Relaxed point defects in ScMg3N3 (P63/mmc)

Each is one defect in a periodic cell, named by the atoms that it adds and removes. Nearby atoms may have rearranged, and its site needn't be the most stable one. Unless it was free, the lattice is the bulk crystal's, which may come from another functional.

Sn in place of one Sc atom (Mg54N54Sc17Sn, charge -1), loosely relaxed in r2SCAN:
126
Lattice="10.0955 0 0 5.0478 8.743 0 0 0 17.2565" pbc="T T T"
Sc 3.379 0.005 0.002
Sc 6.712 0.006 0.009
Sn 10.097 0.004 0
Sc 8.399 2.933 0.001
Sc 6.73 5.819 0.006
Sc 10.097 5.841 0.028
Sc 13.445 5.818 0.005
N 5.037 0.985 1.276
N 3.364 3.881 1.272
N 6.727 3.887 1.267
N 10.089 3.883 1.303
N 8.41 6.801 1.303
N 11.762 6.794 1.308
N 1.781 1.031 1.359
N 8.283 1.024 1.382
N 5.034 6.671 1.386
Mg 10.087 1.934 2.212
Mg 3.407 1.974 2.243
Mg 6.663 1.978 2.247
Mg 5.04 4.789 2.246
Mg 11.783 4.845 2.242
Mg 8.397 4.852 2.239
Mg 6.724 7.777 2.214
Mg 10.087 7.79 2.243
Mg 13.451 7.771 2.216
Mg 1.683 0.976 4.24
Mg 8.393 0.974 4.225
Mg 5.041 6.788 4.219
Mg 5.04 0.97 4.349
N 3.364 1.947 4.331
N 6.713 1.95 4.334
N 10.085 1.935 4.305
Mg 10.089 3.878 4.292
N 5.041 4.845 4.332
N 8.41 4.858 4.322
N 11.768 4.856 4.324
Mg 8.404 6.803 4.297
Mg 11.774 6.801 4.293
N 6.719 7.772 4.307
N 10.088 7.771 4.324
N 13.455 7.77 4.309
Mg 3.356 3.887 4.355
Mg 6.729 3.89 4.357
Mg 3.346 1.935 6.394
Mg 6.738 1.937 6.396
Mg 10.085 1.93 6.373
Mg 5.043 4.877 6.394
Mg 8.419 4.865 6.397
Mg 11.762 4.865 6.398
Mg 6.712 7.778 6.375
Mg 10.091 7.765 6.397
Mg 13.467 7.779 6.373
N 5.042 0.971 7.344
N 3.359 3.888 7.339
N 6.727 3.891 7.341
N 1.672 0.972 7.356
N 8.408 0.971 7.36
N 10.089 3.883 7.352
N 5.042 6.804 7.36
N 8.406 6.802 7.352
N 11.774 6.804 7.353
Sc 3.352 0.003 8.63
Sc 6.74 0.004 8.632
Sc 10.093 0.003 8.629
Sc 5.043 2.917 8.611
Sc 8.413 2.909 8.63
Sc 11.768 2.913 8.63
Sc 6.722 5.841 8.631
Sc 13.46 5.841 8.629
Sc 10.092 5.833 8.651
N 3.363 1.946 9.908
N 6.732 1.947 9.909
N 10.095 1.947 9.898
N 5.047 4.866 9.908
N 8.409 4.862 9.919
N 11.778 4.863 9.918
N 6.727 7.78 9.903
N 10.092 7.777 9.917
N 13.462 7.779 9.906
Mg 1.668 0.973 10.886
Mg 5.049 0.984 10.862
Mg 8.427 0.974 10.885
Mg 3.371 3.886 10.86
Mg 6.718 3.885 10.862
Mg 10.094 3.874 10.866
Mg 5.048 6.819 10.884
Mg 8.396 6.813 10.867
Mg 11.788 6.814 10.866
N 1.683 0.979 12.949
N 5.051 0.978 12.936
N 3.368 3.892 12.935
N 6.727 3.89 12.937
N 10.095 3.907 12.928
Mg 8.407 4.861 12.908
Mg 11.781 4.863 12.91
N 8.421 6.801 12.931
N 11.771 6.803 12.93
Mg 10.094 7.778 12.913
N 8.421 0.978 12.953
Mg 3.365 1.947 12.96
Mg 6.736 1.945 12.965
Mg 10.099 1.963 13.044
Mg 5.047 4.869 12.962
N 5.049 6.812 12.953
Mg 6.739 7.774 13.032
Mg 13.452 7.775 13.017
Mg 1.69 0.98 15.041
Mg 5.051 0.961 15.019
Mg 8.417 0.974 15.046
Mg 3.354 3.902 15.017
Mg 6.737 3.898 15.021
Mg 10.096 3.961 15.016
Mg 5.044 6.813 15.045
Mg 8.465 6.775 15.019
Mg 11.728 6.78 15.019
N 10.11 2.076 15.869
N 6.841 7.728 15.883
N 13.357 7.723 15.902
N 6.731 1.949 15.958
N 3.375 1.954 15.956
N 5.046 4.866 15.959
N 8.408 4.86 15.991
N 11.774 4.871 15.984
N 10.095 7.766 15.984
Sc 5.031 2.911 17.23
Sc 11.78 2.935 17.251

Sn in place of one Sc atom (Mg114N114Sc37Sn, charge +1), relaxed in r2SCAN:
266
Lattice="11.7781 8.743 0 -1.6826 14.5716 0 3.3652 0 17.2565" pbc="T T T"
Sn 0 0 0
Sc 1.706 2.957 0.001
Sc 0 5.835 0.008
Sc 3.372 5.839 0.001
Sc 6.724 5.825 0.008
Sc 1.685 8.732 0.001
Sc 5.034 8.745 0.001
Sc 8.364 8.742 -0.001
Sc 0.023 11.617 0
Sc 3.37 11.654 0.008
Sc 10.071 11.698 0.001
Sc 1.73 14.573 0.002
Sc 5.06 14.57 0
Sc 8.409 14.583 0.001
Sc 6.722 17.476 0
Sc 8.388 20.358 0.001
N 0.001 3.889 1.278
N 3.352 3.881 1.281
N 1.68 6.807 1.281
N 5.043 6.796 1.28
N 8.41 6.798 1.278
N 0.001 9.729 1.281
N 3.371 9.713 1.281
N 6.741 9.706 1.281
N 10.117 9.702 1.293
N 1.686 12.627 1.278
N 5.054 12.627 1.282
N 8.424 12.622 1.281
N -0.022 15.531 1.294
N 3.352 15.536 1.281
N 6.73 15.543 1.283
N 10.094 15.549 1.281
N 5.042 18.454 1.281
N 8.412 18.471 1.281
N 10.097 21.397 1.293
Mg 1.677 4.868 2.247
Mg 5.041 4.853 2.243
Mg -0.002 7.779 2.243
Mg 3.364 7.773 2.245
Mg 6.725 7.762 2.246
Mg 1.693 10.686 2.247
Mg 5.054 10.684 2.243
Mg 8.411 10.686 2.243
Mg 3.371 13.592 2.247
Mg 6.735 13.597 2.242
Mg 10.1 13.609 2.246
Mg 1.682 16.516 2.244
Mg 5.041 16.512 2.242
Mg 8.413 16.521 2.242
Mg 6.719 19.428 2.246
Mg 10.095 19.428 2.243
Mg 10.081 7.763 2.25
Mg 11.777 10.703 2.251
Mg 0.014 13.593 2.251
Mg 1.677 0.968 4.333
N 3.36 1.941 4.312
Mg 3.361 3.885 4.327
N 1.682 4.862 4.319
N 5.044 4.854 4.316
Mg 1.68 6.805 4.329
Mg 5.045 6.797 4.328
Mg 8.409 6.798 4.337
N -0.002 7.777 4.316
N 3.365 7.772 4.318
N 6.727 7.769 4.318
N 10.091 7.77 4.321
Mg 0 9.72 4.326
Mg 3.369 9.715 4.328
Mg 6.733 9.711 4.326
Mg 10.1 9.712 4.331
N 1.686 10.685 4.319
N 5.052 10.686 4.316
N 8.416 10.684 4.311
N 11.778 10.692 4.322
Mg 1.687 12.627 4.338
Mg 5.052 12.628 4.327
Mg 8.416 12.628 4.326
Mg 11.778 12.634 4.338
N 0.005 13.598 4.322
N 3.369 13.599 4.319
N 6.734 13.601 4.315
N 10.095 13.605 4.318
Mg 3.362 15.541 4.327
Mg 6.73 15.544 4.323
Mg 10.094 15.547 4.327
N 5.045 16.512 4.315
N 8.411 16.518 4.315
Mg 5.044 18.455 4.327
Mg 8.412 18.461 4.326
N 6.727 19.427 4.318
N 10.095 19.435 4.311
Mg 10.095 21.379 4.332
Mg 3.363 1.942 6.398
Mg 1.684 4.861 6.398
Mg 5.046 4.856 6.396
Mg 3.365 7.772 6.398
Mg 6.727 7.771 6.397
Mg 10.093 7.771 6.4
Mg 1.684 10.684 6.398
Mg 5.05 10.686 6.396
Mg 8.414 10.686 6.396
Mg 11.777 10.688 6.401
Mg 0.001 13.599 6.401
Mg 3.368 13.6 6.398
Mg 6.732 13.601 6.395
Mg 10.094 13.603 6.397
Mg 5.047 16.513 6.396
Mg 8.41 16.516 6.395
Mg 11.777 16.517 6.396
Mg 6.728 19.427 6.397
Mg 10.094 19.431 6.396
N 1.682 0.971 7.345
N 3.365 3.886 7.345
N 1.682 6.802 7.345
N 5.047 6.799 7.345
N 8.411 6.799 7.344
N 3.367 9.715 7.346
N 6.731 9.714 7.344
N 10.095 9.714 7.345
N 1.684 12.628 7.345
N 5.05 12.628 7.345
N 8.413 12.629 7.344
N 11.778 12.631 7.345
N 3.364 15.543 7.345
N 6.73 15.543 7.345
N 10.094 15.545 7.344
N 5.046 18.456 7.345
N 8.412 18.458 7.344
N 11.776 18.459 7.345
N 10.094 21.372 7.345
Sc 1.683 2.916 8.629
Sc 5.048 2.915 8.629
Sc 3.366 5.83 8.63
Sc 6.731 5.83 8.628
Sc 1.682 8.741 8.63
Sc 5.047 8.742 8.629
Sc 8.41 8.744 8.629
Sc 11.777 8.743 8.63
Sc 3.366 11.656 8.629
Sc 6.73 11.658 8.629
Sc 10.094 11.659 8.629
Sc 1.683 14.572 8.628
Sc 5.049 14.571 8.629
Sc 8.413 14.573 8.629
Sc 11.777 14.574 8.628
Sc 6.729 17.486 8.63
Sc 10.093 17.485 8.628
Sc 8.411 20.4 8.629
Sc 11.777 20.398 8.629
N 3.365 1.943 9.913
N 1.683 4.856 9.913
N 5.047 4.857 9.914
N 8.413 4.859 9.913
N 3.365 7.77 9.913
N 6.73 7.772 9.913
N 10.095 7.772 9.913
N 1.681 10.684 9.913
N 5.046 10.686 9.914
N 8.41 10.686 9.913
N 11.775 10.687 9.913
N 3.365 13.601 9.913
N 6.729 13.601 9.913
N 10.093 13.601 9.912
N 5.049 16.516 9.913
N 8.412 16.516 9.913
N 11.778 16.513 9.913
N 10.095 19.429 9.913
N 11.778 22.344 9.913
Mg 3.365 3.884 10.861
Mg 6.731 3.888 10.86
Mg 1.683 6.798 10.862
Mg 5.049 6.799 10.863
Mg 8.413 6.802 10.862
Mg 3.365 9.712 10.861
Mg 6.727 9.714 10.863
Mg 10.091 9.715 10.859
Mg 13.458 9.716 10.857
Mg 1.682 12.627 10.857
Mg 5.046 12.629 10.862
Mg 8.41 12.629 10.862
Mg 11.776 12.632 10.859
Mg 3.367 15.544 10.858
Mg 6.732 15.544 10.86
Mg 10.094 15.543 10.86
Mg 8.413 18.459 10.862
Mg 11.775 18.454 10.86
Mg 10.096 21.373 10.86
Mg 3.364 1.936 12.926
N 3.365 3.88 12.947
N 6.733 3.888 12.94
Mg 5.048 4.853 12.932
Mg 8.415 4.86 12.931
N 5.049 6.797 12.943
N 8.415 6.803 12.943
Mg 3.365 7.767 12.931
Mg 6.73 7.771 12.935
Mg 10.098 7.774 12.931
N 3.365 9.71 12.94
N 6.726 9.714 12.943
N 10.091 9.716 12.939
N 13.455 9.717 12.936
Mg 1.682 10.681 12.919
Mg 5.044 10.687 12.932
Mg 8.408 10.687 12.931
Mg 11.773 10.688 12.92
N 1.682 12.623 12.935
N 5.043 12.631 12.947
N 8.408 12.629 12.942
N 11.774 12.63 12.939
Mg 3.359 13.602 12.927
Mg 6.727 13.604 12.932
Mg 10.09 13.6 12.929
Mg 13.46 13.595 12.931
N 3.369 15.545 12.936
N 6.733 15.546 12.94
N 10.095 15.543 12.94
N 13.462 15.538 12.942
Mg 5.05 16.517 12.921
Mg 8.415 16.518 12.93
Mg 11.779 16.51 12.929
N 8.415 18.461 12.942
N 11.778 18.453 12.939
Mg 10.099 19.43 12.931
N 10.099 21.374 12.946
Mg 11.783 22.347 12.925
Mg 3.364 3.887 15.015
Mg 6.74 3.887 15.012
Mg 5.047 6.794 15.016
Mg 8.418 6.803 15.016
Mg 11.777 6.799 15.014
Mg 3.36 9.706 15.012
Mg 6.724 9.717 15.016
Mg 10.089 9.723 15.012
Mg 13.445 9.722 15.007
Mg 1.682 12.612 15.007
Mg 5.049 12.629 15.015
Mg 8.405 12.632 15.015
Mg 11.767 12.629 15.012
Mg 10.095 15.543 15.012
Mg 13.462 15.536 15.015
Mg 3.378 15.552 15.008
Mg 6.735 15.552 15.012
Mg 11.782 18.448 15.011
Mg 8.418 18.462 15.015
N 3.363 1.918 15.965
N 5.047 4.844 15.977
N 8.418 4.861 15.977
N 3.365 7.766 15.977
N 6.73 7.772 15.975
N 10.106 7.779 15.977
N 13.481 7.784 15.964
N 5.036 10.692 15.977
N 8.406 10.689 15.976
N 11.774 10.688 15.98
N 3.342 13.613 15.964
N 6.718 13.608 15.977
N 10.089 13.602 15.977
N 13.458 13.586 15.977
N 5.05 16.516 15.98
N 8.417 16.519 15.977
N 11.779 16.508 15.978
N 10.108 19.435 15.977
N 13.459 19.426 15.98
Sc 13.46 17.48 17.25
Sc 10.089 11.661 17.25
Sc 6.736 17.49 17.25

Sn in place of one Sc atom (Mg114N114Sc37Sn, atomic moments summing to 0.8 μB), relaxed in r2SCAN:
266
Lattice="11.7781 8.743 0 -1.6826 14.5716 0 3.3652 0 17.2565" pbc="T T T"
Sc 1.696 2.941 0.002
Sc -0.002 5.838 0.002
Sc 3.362 5.831 0.002
Sc 6.722 5.825 0.003
Sc 1.684 8.743 0.002
Sc 5.046 8.741 0.001
Sc 8.382 8.742 0
Sn 11.777 8.742 0
Sc 0.013 11.632 0.001
Sc 3.372 11.652 0.002
Sc 10.079 11.681 -0.001
Sc 1.714 14.575 0.001
Sc 5.047 14.574 -0.002
Sc 8.41 14.572 -0.002
Sc 8.396 20.374 -0.001
N -0.002 3.889 1.282
N 3.37 3.895 1.285
N 1.683 6.8 1.288
N 5.047 6.8 1.286
N 8.41 6.798 1.282
N 0.004 9.705 1.284
N 3.365 9.714 1.287
N 6.721 9.714 1.283
N 10.053 9.74 1.319
N 1.684 12.627 1.28
N 5.048 12.627 1.286
N 8.406 12.639 1.283
N 3.375 15.542 1.285
N 6.729 15.545 1.282
N 10.096 15.544 1.286
N 0.043 15.567 1.32
N 8.407 18.45 1.281
N 5.045 18.458 1.286
N 10.095 21.324 1.319
Mg 1.682 4.861 2.239
Mg 5.046 4.861 2.239
Mg 0.002 7.771 2.238
Mg 3.364 7.772 2.24
Mg 6.726 7.77 2.24
Mg 10.088 7.768 2.237
Mg 1.684 10.683 2.24
Mg 5.046 10.684 2.238
Mg 8.384 10.704 2.241
Mg 11.777 10.694 2.236
Mg 0.007 13.596 2.237
Mg 3.369 13.598 2.239
Mg 6.728 13.606 2.236
Mg 10.093 13.605 2.24
Mg 1.71 16.531 2.241
Mg 5.051 16.514 2.237
Mg 8.409 16.513 2.236
Mg 6.726 19.425 2.24
Mg 10.095 19.397 2.24
Mg 1.685 0.973 4.299
N 3.37 1.946 4.316
Mg 3.364 3.888 4.322
N 1.682 4.858 4.316
N 5.047 4.858 4.316
Mg 1.683 6.8 4.319
Mg 5.046 6.8 4.32
Mg 8.413 6.8 4.317
N 0.001 7.771 4.316
N 3.365 7.772 4.317
N 6.73 7.77 4.316
N 10.096 7.773 4.313
Mg 0.001 9.713 4.322
Mg 3.364 9.714 4.319
Mg 6.726 9.712 4.322
Mg 10.09 9.718 4.297
N 1.682 10.686 4.316
N 5.046 10.685 4.316
N 8.405 10.69 4.316
N 11.777 10.686 4.312
Mg 1.682 12.628 4.316
Mg 5.049 12.627 4.317
Mg 8.412 12.633 4.321
Mg 11.778 12.628 4.317
N -0.001 13.6 4.312
N 3.366 13.598 4.316
N 6.729 13.602 4.315
N 10.096 13.602 4.316
Mg 3.367 15.54 4.321
Mg 6.729 15.544 4.317
Mg 10.095 15.544 4.316
N 5.047 16.515 4.315
N 8.412 16.514 4.315
Mg 5.045 18.457 4.317
Mg 8.408 18.456 4.321
N 6.727 19.429 4.317
N 10.094 19.422 4.316
Mg 10.095 21.367 4.297
Mg 3.363 1.942 6.392
Mg 1.682 4.857 6.394
Mg 5.047 4.857 6.395
Mg 3.365 7.772 6.395
Mg 6.73 7.771 6.394
Mg 10.099 7.774 6.388
Mg 1.683 10.686 6.394
Mg 5.046 10.686 6.395
Mg 8.413 10.685 6.392
Mg 11.777 10.683 6.388
Mg -0.004 13.601 6.388
Mg 3.365 13.599 6.393
Mg 6.728 13.601 6.393
Mg 10.096 13.6 6.394
Mg 5.047 16.515 6.394
Mg 8.412 16.514 6.393
Mg 11.778 16.514 6.394
Mg 6.729 19.43 6.394
Mg 10.095 19.431 6.392
N 1.681 0.971 7.345
N 3.364 3.886 7.345
N 1.683 6.8 7.346
N 5.047 6.8 7.345
N 8.414 6.801 7.344
N 3.364 9.714 7.346
N 6.729 9.714 7.345
N 10.096 9.715 7.346
N 1.681 12.629 7.343
N 5.047 12.628 7.345
N 8.412 12.629 7.344
N 11.778 12.627 7.344
N 3.364 15.542 7.344
N 6.729 15.543 7.345
N 10.095 15.543 7.345
N 5.047 18.458 7.345
N 8.411 18.458 7.344
N 11.778 18.458 7.345
N 10.095 21.373 7.347
Sc 1.681 2.912 8.628
Sc 5.046 2.913 8.63
Sc 3.365 5.828 8.629
Sc 6.73 5.829 8.629
Sc 1.681 8.743 8.629
Sc 5.047 8.743 8.629
Sc 8.414 8.743 8.628
Sc 11.779 8.744 8.63
Sc 3.363 11.658 8.63
Sc 6.729 11.657 8.629
Sc 10.096 11.656 8.628
Sc 1.68 14.571 8.628
Sc 5.045 14.572 8.629
Sc 8.412 14.571 8.628
Sc 11.777 14.571 8.628
Sc 6.729 17.486 8.628
Sc 10.094 17.487 8.628
Sc 8.413 20.402 8.628
Sc 11.778 20.402 8.629
N 3.364 1.942 9.911
N 1.681 4.857 9.912
N 5.047 4.857 9.913
N 8.412 4.857 9.911
N 3.364 7.771 9.912
N 6.73 7.771 9.912
N 10.094 7.772 9.913
N 1.681 10.687 9.914
N 5.047 10.686 9.913
N 8.412 10.686 9.912
N 11.778 10.686 9.914
N 3.363 13.6 9.911
N 6.729 13.601 9.912
N 10.094 13.6 9.911
N 5.045 16.513 9.913
N 8.411 16.515 9.912
N 11.776 16.515 9.912
N 10.094 19.429 9.913
N 11.778 22.343 9.913
Mg 3.364 3.884 10.864
Mg 6.73 3.885 10.863
Mg 1.681 6.801 10.863
Mg 5.047 6.801 10.863
Mg 8.412 6.799 10.863
Mg 3.364 9.714 10.863
Mg 6.73 9.714 10.864
Mg 10.094 9.715 10.863
Mg 13.462 9.713 10.869
Mg 1.682 12.632 10.869
Mg 5.045 12.63 10.865
Mg 8.413 12.628 10.862
Mg 11.776 12.629 10.863
Mg 3.36 15.54 10.869
Mg 6.729 15.544 10.863
Mg 10.094 15.543 10.862
Mg 8.411 18.458 10.863
Mg 11.776 18.457 10.863
Mg 10.095 21.373 10.865
N 3.365 3.893 12.941
N 6.731 3.885 12.94
Mg 5.051 4.859 12.936
Mg 8.414 4.857 12.94
N 5.047 6.801 12.942
N 8.411 6.8 12.942
Mg 3.364 7.77 12.941
Mg 6.73 7.771 12.94
Mg 10.091 7.775 12.936
N 3.363 9.713 12.941
N 6.73 9.713 12.942
N 10.093 9.717 12.941
N 13.46 9.715 12.945
Mg 1.682 10.686 12.939
Mg 5.047 10.682 12.937
Mg 8.41 10.687 12.94
Mg 11.777 10.686 12.94
N 1.681 12.628 12.945
N 5.053 12.625 12.941
N 8.413 12.63 12.941
N 11.776 12.629 12.941
Mg 6.732 13.603 12.935
Mg 10.094 13.601 12.938
Mg 13.457 13.602 12.935
N 3.363 15.542 12.944
N 6.729 15.545 12.941
N 10.094 15.543 12.94
N 13.458 15.544 12.941
Mg 5.045 16.514 12.94
Mg 8.413 16.514 12.938
Mg 11.776 16.514 12.938
N 8.412 18.456 12.941
N 11.777 18.456 12.94
Mg 10.095 19.427 12.935
N 10.089 21.369 12.941
Mg 3.364 1.948 12.96
Mg 3.368 13.597 12.959
Mg 11.774 22.342 12.957
Mg 3.364 3.918 15.016
Mg 6.732 3.89 15.017
Mg 5.049 6.802 15.021
Mg 8.408 6.8 15.02
Mg 11.749 6.784 15.016
Mg 3.365 9.71 15.017
Mg 6.731 9.709 15.021
Mg 10.09 9.716 15.017
Mg 13.452 9.719 15.02
Mg 1.682 12.619 15.02
Mg 5.074 12.612 15.016
Mg 8.413 12.63 15.019
Mg 11.774 12.632 15.017
Mg 3.371 15.547 15.019
Mg 6.732 15.544 15.018
Mg 10.095 15.543 15.017
Mg 13.457 15.544 15.018
Mg 8.413 18.454 15.018
Mg 11.776 18.453 15.017
N 3.364 1.99 15.938
N 13.418 7.747 15.936
N 3.405 13.575 15.938
N 5.052 4.865 15.975
N 8.414 4.856 15.97
N 3.363 7.771 15.97
N 6.73 7.77 15.974
N 10.084 7.772 15.972
N 5.052 10.676 15.974
N 8.411 10.687 15.971
N 11.774 10.687 15.976
N 6.738 13.601 15.973
N 10.094 13.601 15.97
N 13.455 13.609 15.973
N 5.048 16.517 15.975
N 8.412 16.514 15.97
N 11.776 16.514 15.969
N 10.09 19.42 15.972
N 13.459 19.426 15.975
Sc 10.086 11.663 17.254
Sc 6.737 17.49 17.254
Sc 10.096 17.483 17.254
Sc 13.461 17.477 17.254

Sn in place of one Sc atom (Mg54N54Sc17Sn, charge +1), relaxed in HSE06:
126
Lattice="10.0955 0 0 5.0478 8.743 0 0 0 17.2565" pbc="T T T"
Sn 0.001 0.001 0
Sc 3.406 0.007 0.001
Sc 8.396 2.941 -0.002
Sc 11.797 2.952 0.001
Sc 10.092 5.828 0.021
N 1.657 0.958 1.276
N 5.046 0.958 1.26
N 8.442 0.958 1.274
N 3.353 3.892 1.262
N 6.735 3.888 1.263
N 10.095 3.889 1.261
N 5.05 6.832 1.271
N 8.416 6.797 1.261
N 11.774 6.8 1.26
Mg 3.366 1.945 2.24
Mg 6.726 1.942 2.24
Mg 5.045 4.853 2.24
Mg 10.096 1.961 2.253
Mg 8.418 4.86 2.256
Mg 11.769 4.864 2.257
Mg 6.747 7.765 2.251
Mg 10.094 7.761 2.258
Mg 13.445 7.763 2.251
Mg 1.679 0.97 4.332
Mg 5.045 0.969 4.339
Mg 8.415 0.97 4.332
N 3.362 1.941 4.304
N 6.728 1.94 4.303
N 10.093 1.945 4.318
Mg 3.362 3.886 4.341
Mg 6.73 3.885 4.335
N 5.045 4.857 4.304
N 8.411 4.855 4.32
N 11.775 4.857 4.319
Mg 5.047 6.803 4.33
N 6.731 7.769 4.316
N 10.093 7.769 4.321
N 13.457 7.769 4.316
Mg 10.095 3.887 4.355
Mg 8.413 6.798 4.355
Mg 11.776 6.8 4.355
Mg 3.361 1.942 6.396
Mg 6.731 1.941 6.396
Mg 10.095 1.94 6.399
Mg 5.048 4.86 6.396
Mg 8.41 4.856 6.404
Mg 11.778 4.856 6.403
Mg 6.727 7.773 6.398
Mg 10.095 7.773 6.405
Mg 13.462 7.774 6.399
N 5.045 0.973 7.347
N 3.365 3.885 7.348
N 6.728 3.884 7.347
N 11.778 6.798 7.349
N 1.68 0.97 7.352
N 8.412 0.972 7.352
N 10.094 3.885 7.35
N 5.046 6.8 7.35
N 8.411 6.8 7.35
Sc 0.001 0.001 8.628
Sc 3.363 0.001 8.628
Sc 6.732 -0.001 8.625
Sc 1.681 2.913 8.627
Sc 5.049 2.916 8.624
Sc 8.414 2.914 8.628
Sc 3.368 5.833 8.627
Sc 6.73 5.832 8.626
Sc 10.095 5.831 8.632
N 3.366 1.946 9.905
N 6.734 1.944 9.904
N 10.098 1.946 9.903
N 5.051 4.861 9.905
N 8.416 4.862 9.907
N 11.78 4.86 9.905
N 6.733 7.774 9.903
N 10.098 7.774 9.908
N 13.462 7.775 9.903
Mg 1.681 0.972 10.855
Mg 5.05 0.972 10.851
Mg 8.418 0.972 10.856
Mg 3.365 3.889 10.851
Mg 6.735 3.889 10.85
Mg 10.097 3.886 10.858
Mg 5.048 6.806 10.854
Mg 8.413 6.804 10.859
Mg 11.782 6.803 10.858
N 1.688 0.977 12.938
N 5.052 0.977 12.934
N 8.413 0.976 12.938
Mg 3.368 1.946 12.899
Mg 6.732 1.948 12.898
Mg 10.097 1.943 12.925
N 3.369 3.888 12.935
N 6.734 3.891 12.934
Mg 5.05 4.858 12.898
Mg 8.415 4.861 12.918
Mg 11.782 4.859 12.914
N 5.051 6.801 12.936
Mg 6.729 7.776 12.923
Mg 10.098 7.776 12.916
Mg 13.465 7.776 12.924
N 10.099 3.888 12.951
N 8.415 6.806 12.952
N 11.782 6.804 12.951
Mg 1.7 0.982 15.002
Mg 5.05 0.985 14.997
Mg 8.397 0.982 15.002
Mg 3.375 3.882 14.997
Mg 6.725 3.886 14.997
Mg 10.098 3.891 15.014
Mg 5.049 6.783 15
Mg 8.417 6.805 15.016
Mg 11.778 6.802 15.014
N 3.37 1.946 15.994
N 6.73 1.949 15.994
N 10.096 1.911 15.981
N 5.049 4.857 15.994
N 8.409 4.857 15.989
N 11.79 4.854 15.989
N 6.701 7.788 15.98
N 10.099 7.787 15.994
N 13.49 7.788 15.976
Sc 5.048 2.918 17.232
Sc 6.747 5.804 17.254
Sc 13.437 5.797 17.25
Sc 11.74 8.739 17.251

Sn in place of one Sc atom (Mg54N54Sc17Sn, atomic moments summing to 0.8 μB), loosely relaxed in HSE06:
126
Lattice="10.0955 0 0 5.0478 8.743 0 0 0 17.2565" pbc="T T T"
Sc 3.39 0.012 0.001
Sc 6.709 0.001 -0.002
Sc 8.406 2.933 -0.001
Sc 10.096 5.832 0.018
Sc 13.447 5.811 -0.001
N 1.72 0.993 1.31
N 5.046 0.973 1.264
N 8.37 0.992 1.317
N 3.363 3.888 1.264
N 6.734 3.889 1.262
N 10.099 3.888 1.276
N 5.047 6.752 1.318
N 8.419 6.798 1.276
N 11.771 6.801 1.276
Mg 3.388 1.959 2.239
Mg 6.704 1.957 2.239
Mg 10.096 1.951 2.233
Mg 5.046 4.828 2.241
Mg 8.414 4.856 2.244
Mg 11.779 4.859 2.246
Mg 6.74 7.77 2.232
Mg 10.094 7.775 2.248
Mg 13.451 7.766 2.234
Mg 1.685 0.974 4.291
Mg 5.046 0.971 4.332
Mg 8.409 0.974 4.289
N 3.366 1.945 4.317
N 6.724 1.945 4.316
N 10.094 1.941 4.312
Mg 3.363 3.888 4.335
Mg 6.732 3.887 4.334
Mg 10.096 3.884 4.328
N 5.047 4.852 4.317
N 8.413 4.857 4.319
N 11.775 4.858 4.319
Mg 5.048 6.798 4.286
Mg 8.411 6.801 4.328
Mg 11.778 6.802 4.33
N 6.729 7.771 4.311
N 10.094 7.77 4.322
N 13.459 7.771 4.313
Mg 3.361 1.943 6.396
Mg 6.736 1.94 6.394
Mg 10.095 1.938 6.388
Mg 5.049 4.865 6.395
Mg 8.416 4.86 6.399
Mg 11.777 4.859 6.398
Mg 6.726 7.775 6.387
Mg 10.096 7.772 6.401
Mg 13.467 7.778 6.39
N 1.681 0.971 7.355
N 5.048 0.974 7.351
N 8.415 0.974 7.359
N 3.366 3.889 7.352
N 6.732 3.886 7.35
N 10.096 3.885 7.353
N 5.049 6.804 7.357
N 8.411 6.803 7.354
N 11.781 6.8 7.353
Sc 0.002 0.003 8.628
Sc 3.364 0.006 8.628
Sc 6.738 0.002 8.626
Sc 1.682 2.912 8.626
Sc 5.05 2.918 8.62
Sc 8.419 2.915 8.629
Sc 3.373 5.838 8.629
Sc 6.731 5.836 8.627
Sc 10.097 5.834 8.636
N 3.368 1.948 9.903
N 6.738 1.947 9.902
N 10.102 1.948 9.897
N 5.053 4.864 9.904
N 8.418 4.865 9.904
N 11.783 4.862 9.901
N 6.735 7.778 9.896
N 10.101 7.777 9.905
N 13.466 7.779 9.901
Mg 1.681 0.973 10.866
Mg 5.053 0.978 10.855
Mg 8.425 0.976 10.867
Mg 3.37 3.891 10.855
Mg 6.735 3.89 10.854
Mg 10.1 3.886 10.86
Mg 5.054 6.812 10.865
Mg 8.413 6.81 10.861
Mg 11.787 6.806 10.862
N 1.689 0.979 12.942
N 5.055 0.98 12.934
N 8.42 0.979 12.943
Mg 3.37 1.948 12.925
Mg 6.737 1.949 12.924
N 3.373 3.891 12.935
N 6.735 3.893 12.935
N 10.102 3.899 12.938
Mg 5.052 4.865 12.923
Mg 8.416 4.863 12.923
Mg 11.786 4.862 12.921
N 5.054 6.807 12.942
N 8.423 6.806 12.939
N 11.782 6.805 12.94
Mg 10.101 7.779 12.924
Mg 10.101 1.954 12.969
Mg 6.738 7.777 12.964
Mg 13.464 7.777 12.962
Mg 1.699 0.983 15.02
Mg 5.059 0.977 15.007
Mg 8.409 0.98 15.021
Mg 3.373 3.892 15.008
Mg 6.734 3.894 15.009
Mg 10.102 3.922 15.014
Mg 5.05 6.798 15.021
Mg 8.444 6.796 15.016
Mg 11.759 6.793 15.018
N 10.104 1.996 15.935
N 6.776 7.758 15.937
N 13.43 7.758 15.947
N 3.379 1.95 15.978
N 6.735 1.953 15.98
N 5.053 4.862 15.981
N 8.414 4.861 15.99
N 11.787 4.861 15.987
N 10.101 7.779 15.992
Sc 5.05 2.92 17.234
Sn 0.003 0.001 17.253
Sc 1.697 2.938 17.254
Sc 6.745 5.818 17.255
